Relaxed structures: Pa-3 MgTe2(110) on Fm-3m NaCl(100)

2 cells of MgTe2(110) on 9 of NaCl(100), with [1-1-1] along [011]; the film is strained by +2.4% and −3.5% in the plane and +0.6% along its normal. The learned potential PET-MAD placed the film on the substrate, for up to three pairs of terminations. DFT then relaxed up to 6 Å on each side of the interface, with the rest of the substrate held and the rest of the film rigid, and the same atoms of each slab alone.

The interface (63 Cl, 36 Mg, 63 Na and 72 Te atoms), relaxed in r2SCAN+rVV10:
234
Lattice="-11.7764 0 0 -3.9255 -11.7764 0 0 0 56" pbc="T T F"
Cl -13.736 -9.816 7.194
Cl -9.811 -9.816 7.194
Cl -5.885 -9.816 7.194
Cl -13.736 -5.891 7.194
Cl -9.811 -5.891 7.194
Cl -5.885 -5.891 7.194
Cl -9.811 -1.965 7.194
Cl -5.885 -1.965 7.194
Cl -1.96 -1.965 7.194
Na -11.773 -7.852 7.3
Na -7.848 -7.852 7.3
Na -3.922 -7.852 7.3
Na -11.773 -3.926 7.3
Na -7.848 -3.926 7.3
Na -3.922 -3.926 7.3
Na -11.773 -0.001 7.3
Na -7.848 -0.001 7.3
Na -3.922 -0.001 7.3
Na -13.728 -9.809 10.008
Na -9.803 -9.809 10.008
Na -5.877 -9.809 10.008
Cl -11.774 -7.851 10.039
Cl -7.848 -7.851 10.039
Cl -3.923 -7.851 10.039
Na -13.728 -5.883 10.008
Na -9.803 -5.883 10.008
Na -5.877 -5.883 10.008
Cl -11.774 -3.926 10.039
Cl -7.848 -3.926 10.039
Cl -3.923 -3.926 10.039
Na -9.803 -1.958 10.008
Na -5.877 -1.958 10.008
Na -1.952 -1.958 10.008
Cl -11.774 -0.001 10.039
Cl -7.848 -0.001 10.039
Cl -3.923 -0.001 10.039
Cl -13.739 -9.814 12.806
Cl -9.814 -9.814 12.806
Cl -5.888 -9.814 12.806
Na -11.776 -7.851 12.806
Na -7.851 -7.851 12.806
Na -3.925 -7.851 12.806
Cl -9.814 -5.888 12.806
Cl -5.888 -5.888 12.806
Cl -1.963 -5.888 12.806
Na -11.776 -3.925 12.806
Na -7.851 -3.925 12.806
Na -3.925 -3.925 12.806
Cl -9.814 -1.963 12.806
Cl -5.888 -1.963 12.806
Cl -1.963 -1.963 12.806
Na -7.851 0 12.806
Na -3.925 0 12.806
Na 0 0 12.806
Na -13.739 -9.814 15.582
Na -9.814 -9.814 15.582
Na -5.888 -9.814 15.582
Cl -11.776 -7.851 15.582
Cl -7.851 -7.851 15.582
Cl -3.925 -7.851 15.582
Na -9.814 -5.888 15.582
Na -5.888 -5.888 15.582
Na -1.963 -5.888 15.582
Cl -11.776 -3.925 15.582
Cl -7.851 -3.925 15.582
Cl -3.925 -3.925 15.582
Na -9.814 -1.963 15.582
Na -5.888 -1.963 15.582
Na -1.963 -1.963 15.582
Cl -7.851 0 15.582
Cl -3.925 0 15.582
Cl 0 0 15.582
Cl -13.739 -9.814 18.358
Cl -9.814 -9.814 18.358
Cl -5.888 -9.814 18.358
Na -11.776 -7.851 18.358
Na -7.851 -7.851 18.358
Na -3.925 -7.851 18.358
Cl -9.814 -5.888 18.358
Cl -5.888 -5.888 18.358
Cl -1.963 -5.888 18.358
Na -11.776 -3.925 18.358
Na -7.851 -3.925 18.358
Na -3.925 -3.925 18.358
Cl -9.814 -1.963 18.358
Cl -5.888 -1.963 18.358
Cl -1.963 -1.963 18.358
Na -7.851 0 18.358
Na -3.925 0 18.358
Na 0 0 18.358
Na -9.814 -9.844 21.029
Na -13.777 -9.825 21.128
Cl -11.762 -7.889 21.111
Cl -3.917 -7.833 21.105
Na -9.789 -5.887 21.087
Na -5.909 -5.871 21.148
Cl -3.93 -3.892 21.146
Na -5.913 -1.967 21.116
Na -9.805 -1.942 21.061
Cl -7.872 -11.758 21.186
Cl -11.788 -11.746 21.229
Na -5.862 -9.817 21.169
Cl -7.888 -7.907 21.168
Na -1.975 -5.846 21.161
Cl -11.732 -3.911 21.154
Cl -7.891 -3.891 21.171
Na -1.94 -1.962 21.162
Cl -11.751 -0.026 21.196
Cl -9.814 -5.947 23.746
Cl -13.745 -9.829 23.843
Na -11.84 -7.838 23.786
Cl -5.853 -5.905 23.848
Cl -6.088 -1.897 23.79
Cl -5.957 -9.73 23.91
Na -3.906 -7.842 23.867
Cl -2.022 -5.814 23.948
Cl -1.77 -1.997 23.882
Na -7.83 -7.765 24.03
Na -11.724 -4.012 23.965
Na -3.994 -3.829 24.012
Na -3.772 -0.084 23.966
Na -11.877 -11.754 24.22
Na -7.818 -4.06 24.188
Na -3.998 -11.663 24.329
Cl -9.747 -2.088 25.107
Cl -9.664 -10.11 25.153
Te -4.439 -1.716 26.607
Te -12.123 -7.144 26.656
Mg -9.408 -10.845 27.512
Te -4.764 -10.823 27.487
Te -8.613 -5.073 27.45
Mg -9.197 -2.161 27.586
Te -13.777 -11.012 27.718
Te -5.853 -5.289 27.651
Mg -13.284 -5.042 28.049
Mg -5.238 -8.055 28.078
Te -10.809 -8.528 28.657
Te -2.914 -2.672 28.686
Te -6.774 -1.208 28.918
Te -2.854 -7.158 29.173
Te -7.918 -10.75 30.037
Mg -9.299 -6.436 30.02
Te -10.79 -2.194 29.981
Mg -5.353 -3.662 30.1
Mg -1.465 -0.521 30.062
Mg -13.156 -9.562 30.18
Te -6.975 -8.158 30.202
Te -11.674 -4.808 30.271
Te -7.826 -0.026 31.287
Te -3.946 -5.866 31.376
Te -3.926 -10.254 31.517
Te -7.841 -4.37 31.495
Mg -9.341 -10.906 32.635
Te -12.677 -7.956 32.636
Te -9.932 -7.966 32.637
Mg -5.42 -7.96 32.64
Mg -13.266 -5.018 32.635
Mg -9.345 -2.072 32.64
Te -4.826 -2.068 32.636
Te -2.081 -2.078 32.637
Te -14.749 -11.552 33.76
Te -6.898 -5.663 33.76
Te -6.899 -10.087 34.023
Te -10.825 -4.199 34.023
Te -10.832 -11.07 35.138
Mg -13.267 -9.427 35.141
Te -3.926 -7.791 35.141
Mg -9.34 -6.488 35.14
Te -2.981 -5.182 35.138
Mg -5.416 -3.538 35.141
Te -7.851 -1.903 35.141
Mg -1.489 -0.6 35.14
Te -7.86 -8.78 36.262
Te -11.785 -2.892 36.262
Te -11.782 -7.305 36.524
Te -3.931 -1.417 36.524
Te -13.858 -10.911 37.646
Mg -9.345 -10.904 37.649
Te -4.826 -10.9 37.645
Mg -5.415 -7.962 37.644
Mg -13.271 -5.016 37.649
Te -8.751 -5.012 37.645
Te -6.007 -5.022 37.646
Mg -9.341 -2.074 37.644
Te -10.823 -8.607 38.769
Te -2.972 -2.719 38.769
Te -2.974 -7.143 39.032
Te -6.899 -1.255 39.032
Mg -13.265 -9.432 40.149
Te -6.907 -8.126 40.148
Mg -5.415 -3.544 40.149
Te -10.832 -2.238 40.148
Te -7.851 -10.736 40.15
Mg -9.341 -6.482 40.151
Te -11.777 -4.847 40.15
Mg -1.49 -0.594 40.151
Te -11.785 -11.724 41.271
Te -3.934 -5.836 41.271
Te -3.931 -10.249 41.533
Te -7.857 -4.361 41.533
Mg -9.341 -10.906 42.653
Te -12.677 -7.956 42.655
Te -9.932 -7.966 42.656
Mg -5.42 -7.96 42.658
Mg -13.266 -5.018 42.653
Mg -9.345 -2.072 42.658
Te -4.826 -2.068 42.655
Te -2.081 -2.078 42.656
Te -14.779 -11.545 43.803
Te -6.928 -5.657 43.803
Te -6.908 -10.062 43.951
Te -10.833 -4.174 43.951
Te -10.867 -11.102 45.041
Te -3.016 -5.214 45.041
Te -3.852 -7.841 45.101
Te -7.777 -1.953 45.101
Mg -9.43 -6.355 45.218
Mg -1.579 -0.467 45.218
Mg -13.274 -9.505 45.269
Mg -5.423 -3.617 45.269
Te -8.014 -8.791 46.19
Te -11.94 -2.903 46.19
Te -11.781 -7.439 46.788
Te -3.93 -1.551 46.788
Mg -5.596 -7.927 47.253
Mg -9.521 -2.039 47.253
Mg -9.368 -10.899 47.368
Mg -13.293 -5.01 47.368
Te -4.878 -10.718 47.686
Te -8.803 -4.83 47.686
Te -13.891 -11.019 47.761
Te -6.04 -5.131 47.761
Te -10.488 -8.786 48.861
Te -2.638 -2.898 48.861

The strained slab of Pa-3 MgTe2(110) alone (36 Mg and 72 Te atoms), relaxed in r2SCAN+rVV10:
108
Lattice="-11.7764 0 0 -3.9255 -11.7764 0 0 0 35.84" pbc="T T F"
Te -12.082 -7.144 6.684
Te -4.231 -1.256 6.685
Te -4.816 -10.793 7.771
Te -8.741 -4.905 7.771
Te -13.824 -11.069 7.855
Te -5.973 -5.18 7.854
Mg -9.317 -10.921 8.153
Mg -13.242 -5.033 8.152
Mg -5.263 -7.99 8.292
Mg -9.188 -2.102 8.293
Te -10.823 -8.488 8.773
Te -2.972 -2.601 8.773
Te -2.844 -7.119 9.357
Te -6.769 -1.231 9.357
Mg -13.195 -9.562 10.335
Mg -9.347 -6.398 10.284
Mg -5.344 -3.674 10.335
Mg -1.496 -0.51 10.284
Te -7.841 -10.696 10.502
Te -6.98 -8.077 10.465
Te -11.767 -4.809 10.501
Te -10.906 -2.189 10.465
Te -11.782 -11.75 11.598
Te -3.931 -5.862 11.598
Te -3.922 -10.26 11.77
Te -7.848 -4.372 11.77
Mg -9.353 -10.899 12.914
Te -9.944 -7.96 12.916
Mg -5.432 -7.954 12.919
Te -12.689 -7.949 12.915
Mg -13.278 -5.011 12.914
Mg -9.357 -2.065 12.919
Te -4.838 -2.061 12.915
Te -2.093 -2.072 12.916
Te -14.761 -11.545 14.039
Te -6.91 -5.657 14.039
Te -6.911 -10.081 14.302
Te -10.837 -4.192 14.302
Te -10.844 -11.063 15.418
Mg -13.279 -9.42 15.421
Te -3.937 -7.785 15.42
Mg -9.352 -6.481 15.419
Te -2.993 -5.175 15.418
Mg -5.428 -3.532 15.421
Te -7.863 -1.897 15.42
Mg -1.501 -0.593 15.419
Te -7.872 -8.773 16.541
Te -11.797 -2.885 16.541
Te -11.794 -7.299 16.803
Te -3.943 -1.411 16.803
Te -13.87 -10.904 17.925
Mg -9.357 -10.898 17.928
Te -4.838 -10.893 17.925
Mg -5.427 -7.955 17.923
Mg -13.283 -5.009 17.928
Te -8.763 -5.005 17.925
Te -6.019 -5.016 17.925
Mg -9.353 -2.067 17.923
Te -10.835 -8.601 19.048
Te -2.984 -2.713 19.048
Te -2.986 -7.137 19.311
Te -6.911 -1.248 19.311
Te -7.863 -10.729 20.43
Mg -13.277 -9.425 20.428
Te -6.919 -8.119 20.427
Mg -9.353 -6.476 20.43
Te -11.788 -4.841 20.43
Mg -5.426 -3.537 20.428
Te -10.844 -2.231 20.427
Mg -1.502 -0.588 20.43
Te -11.797 -11.717 21.55
Te -3.946 -5.829 21.55
Te -3.943 -10.243 21.813
Te -7.869 -4.355 21.813
Mg -9.353 -10.899 22.932
Te -9.944 -7.96 22.935
Mg -5.432 -7.954 22.937
Te -12.689 -7.949 22.934
Mg -13.278 -5.011 22.932
Mg -9.357 -2.065 22.937
Te -4.838 -2.061 22.934
Te -2.093 -2.072 22.935
Te -14.791 -11.538 24.082
Te -6.94 -5.65 24.082
Te -6.92 -10.056 24.23
Te -10.845 -4.168 24.23
Te -10.879 -11.095 25.321
Te -3.028 -5.207 25.321
Te -3.864 -7.835 25.38
Te -7.789 -1.946 25.38
Mg -13.286 -9.499 25.548
Mg -9.441 -6.349 25.497
Mg -5.435 -3.61 25.548
Mg -1.591 -0.461 25.497
Te -8.026 -8.785 26.469
Te -11.951 -2.896 26.469
Te -11.792 -7.433 27.067
Te -3.942 -1.545 27.067
Mg -5.607 -7.92 27.532
Mg -9.533 -2.032 27.532
Mg -9.38 -10.892 27.647
Mg -13.305 -5.004 27.647
Te -13.903 -11.012 28.041
Te -4.889 -10.711 27.965
Te -6.052 -5.124 28.041
Te -8.815 -4.823 27.965
Te -10.5 -8.78 29.14
Te -2.649 -2.891 29.14
